Relaxed point defects in TbSb3Te6 (P21/m)

Each is one defect in a periodic cell, named by the atoms that it adds and removes. Nearby atoms may have rearranged, and its site needn't be the most stable one. Unless it was free, the lattice is the bulk crystal's, which may come from another functional.

One interstitial H atom (HSb18Tb6Te36, charge +1), loosely relaxed in r2SCAN+rVV10:
61
Lattice="0 12.6854 0 -4.0032 0 12.2562 12.9301 0 -0.2587" pbc="T T T"
Tb 2.41 9.538 0.448
Tb 2.306 1.074 0.497
Tb 2.321 5.299 0.477
Te 4.744 7.385 0.847
Te 4.75 3.161 0.89
Te 4.763 11.621 0.877
Te 12.237 9.497 1.015
Te 12.135 1.065 1.052
Te 12.148 5.288 1.058
Sb 7.215 1.085 1.593
Sb 7.231 5.306 1.608
Sb 7.219 9.514 1.609
Te 9.093 3.182 2.202
Te 9.112 7.41 2.216
Te 9.086 11.627 2.202
Te 2.065 11.623 2.938
Te 2.07 3.18 2.951
Te 2.117 7.403 2.955
Sb -0.747 11.364 3.496
Sb -0.722 3.216 3.664
Sb -0.652 7.34 3.759
Te 5.731 1.04 4.616
Te 5.762 5.264 4.606
Te 5.767 9.503 4.609
Sb 2.637 5.294 5.435
Sb 2.612 9.523 5.43
Sb 2.652 1.062 5.455
Te -0.324 5.312 5.806
Te -0.336 9.514 5.778
Te -0.366 1.186 5.976
Te 9.192 3.175 6.179
Te 9.185 7.39 6.182
Te 9.18 11.604 6.172
Sb 6.27 3.164 6.572
Sb 6.264 7.392 6.558
Sb 6.255 11.615 6.586
H -0.051 2.541 6.877
Te 3.132 3.186 7.406
Te 3.107 7.422 7.394
Te 3.111 11.637 7.403
Sb 9.606 1.017 8.244
Sb 9.591 9.494 8.246
Sb 9.584 5.263 8.266
Te 6.841 1.045 9.06
Te 6.827 5.273 9.073
Te 6.831 9.496 9.07
Te -0.183 5.273 9.787
Te -0.157 9.51 9.77
Te -0.177 1.034 9.868
Sb 1.689 3.159 10.416
Sb 1.699 7.384 10.374
Sb 1.716 11.614 10.409
Te -3.206 3.184 10.947
Te -3.201 11.642 10.939
Te -3.246 7.442 11.009
Te 4.189 1.075 11.141
Te 4.181 5.282 11.141
Te 4.199 9.525 11.146
Tb 6.61 3.152 11.514
Tb 6.533 7.366 11.527
Tb 6.609 11.638 11.503

One interstitial H atom (HSb18Tb6Te36, charge -1), loosely relaxed in r2SCAN+rVV10:
61
Lattice="0 12.6854 0 -4.0032 0 12.2562 12.9301 0 -0.2587" pbc="T T T"
Tb 2.269 1.048 0.415
Tb 2.263 5.309 0.402
Tb 2.286 9.519 0.525
Te 4.693 7.379 0.856
Te 4.702 11.602 0.854
Te 12.059 1.013 0.996
Te 4.669 3.146 0.963
Te 12.063 5.3 0.993
Te 12.099 9.498 1.079
Sb 7.192 1.048 1.589
Sb 7.198 5.302 1.589
Sb 7.206 9.518 1.595
Te 9.057 3.168 2.147
Te 9.091 7.397 2.166
Te 9.085 11.624 2.172
Te 1.918 3.181 2.563
Te 2.106 7.372 2.928
Te 2.107 11.676 2.929
Sb -0.723 3.183 3.698
Sb -0.624 7.383 3.803
Sb -0.626 11.661 3.792
Te 5.815 1.047 4.603
Te 5.826 5.215 4.596
Te 5.808 9.481 4.581
H 2.783 3.161 5.038
Sb 2.694 9.501 5.491
Sb 2.788 1.272 5.674
Sb 2.814 5.001 5.668
Te -0.196 1.148 5.808
Te -0.18 5.204 5.801
Te -0.248 9.521 5.844
Te 9.323 3.135 6.143
Te 9.244 7.364 6.13
Te 9.238 11.596 6.132
Sb 6.291 7.374 6.55
Sb 6.446 3.139 6.556
Sb 6.305 11.599 6.551
Te 3.239 7.523 7.497
Te 3.195 11.554 7.47
Te 3.414 3.149 7.821
Sb 9.648 5.268 8.239
Sb 9.621 9.473 8.208
Sb 9.655 1.003 8.254
Te 6.865 1.013 9.016
Te 6.859 5.267 9.013
Te 6.841 9.481 8.999
Te -0.133 1.053 9.77
Te -0.138 5.259 9.765
Te -0.183 9.5 9.808
Sb 1.714 7.402 10.384
Sb 1.712 11.592 10.385
Sb 1.694 3.158 10.512
Te -3.248 3.156 10.855
Te -3.242 7.419 10.901
Te -3.24 11.583 10.91
Te 4.184 1.039 11.119
Te 4.184 5.296 11.113
Te 4.173 9.507 11.122
Tb 6.605 3.143 11.483
Tb 6.599 7.39 11.497
Tb 6.601 11.58 11.505
